Relaxed point defects in Cd2GeSiP4 (I-4)

Each is one defect in a periodic cell, named by the atoms that it adds and removes. Nearby atoms may have rearranged, and its site needn't be the most stable one. Unless it was free, the lattice is the bulk crystal's, which may come from another functional.

One Ge vacancy (Cd16Ge7P32Si8), relaxed in r2SCAN:
63
Lattice="-11.4553 0 0 0 -11.4553 0 17.183 17.183 10.6502" pbc="T T T"
Ge -2.876 -8.561 0.016
Ge -2.896 -2.805 0.005
Cd -5.762 0.109 0.068
P 1.736 -4.375 1.314
P 1.654 1.417 1.348
P -7.365 -7.139 1.366
P -1.643 -7.115 1.374
P -4.071 -4.322 1.361
P -7.398 -1.362 1.389
P -1.654 -1.39 1.36
P -4.076 1.466 1.454
Cd -0.01 -2.956 2.55
Si 2.865 -5.794 2.696
Si -2.884 -5.734 2.667
Cd -5.748 -2.868 2.656
Si -2.859 -0.007 2.669
Si 2.808 0.013 2.702
Cd 0.002 2.856 2.7
Cd -5.846 2.834 2.81
P -1.481 -4.515 3.939
P 1.34 -1.256 3.884
P -4.312 -1.169 3.95
P 4.253 -4.541 3.958
P -1.382 1.087 4.01
P -4.256 4.495 3.991
P 1.487 4.452 4.065
P 4.037 1.264 4.167
Cd -2.899 -2.856 5.295
Cd 2.817 -2.852 5.271
P 0.109 -0.006 5.258
Ge 5.689 0.049 5.326
Cd -2.772 2.844 5.341
Ge -0.013 5.738 5.303
Ge 5.695 5.694 5.339
Cd 2.358 2.624 5.869
P 10.327 10.04 6.518
P 4.538 9.95 6.631
P 6.942 1.476 6.683
P 4.46 4.198 6.662
P 10.323 4.268 6.703
P 1.223 7.187 6.675
P 6.928 7.167 6.691
Si 11.784 2.941 7.847
Si 11.479 8.638 7.903
Cd 8.709 11.507 7.918
Si 5.743 2.895 7.96
Cd 2.912 5.748 8.014
Cd 8.635 5.721 7.978
Si 5.751 8.596 7.981
Cd 3.057 11.357 8.124
P 10.238 13.183 9.137
P 10.072 7.453 9.237
P 7.173 9.847 9.22
P 7.154 4.062 9.282
P 4.347 7.423 9.307
P 12.83 9.846 9.267
P 4.323 13.18 9.286
P 12.845 4.21 9.382
Cd 5.743 5.723 10.642
Ge 8.593 8.619 10.628
Cd 5.743 11.457 10.625
Cd 11.419 11.503 10.646
Ge 8.694 14.31 10.583

One interstitial H atom (Cd8Ge4HP16Si4, net moment 1 μB), relaxed in r2SCAN with the lattice free:
33
Lattice="5.7528 5.7176 -0.0488 5.7446 -5.7094 -0.061 -17.144 -0.0237 -10.5802" pbc="T T T"
Cd -5.664 -0.014 -10.642
P -9.685 -4.322 -9.321
P -12.954 -1.427 -9.317
P -7.31 -1.416 -9.261
P -9.713 1.368 -9.323
Si -2.667 -0.027 -8.153
Cd -5.623 -2.969 -8.026
Si -8.546 -0.016 -7.977
Cd -5.62 2.788 -7.993
H -5.204 -0.236 -7.669
P -4.298 -1.022 -6.868
P -7.198 1.228 -6.671
P -1.397 1.202 -6.748
P -4.202 4.509 -6.708
Ge 0.053 -0.011 -5.397
Cd -2.87 -2.881 -5.334
Cd -2.856 2.796 -5.338
Ge -5.826 -0.031 -5.2
P -1.207 -1.428 -4.02
P 1.189 1.507 -4.02
P -4.577 1.481 -3.931
P -1.306 4.239 -3.876
Si -0.012 -2.829 -2.687
Cd -2.866 0.029 -2.693
Cd 2.81 0.045 -2.658
Si -0.024 2.862 -2.66
P 7.182 -1.638 -1.499
P 4.35 -4.07 -1.409
P 1.37 -1.629 -1.361
P 4.345 1.69 -1.426
Cd 5.791 0.014 -0.143
Ge 2.891 -2.841 -0.049
Ge 2.89 2.891 -0.039
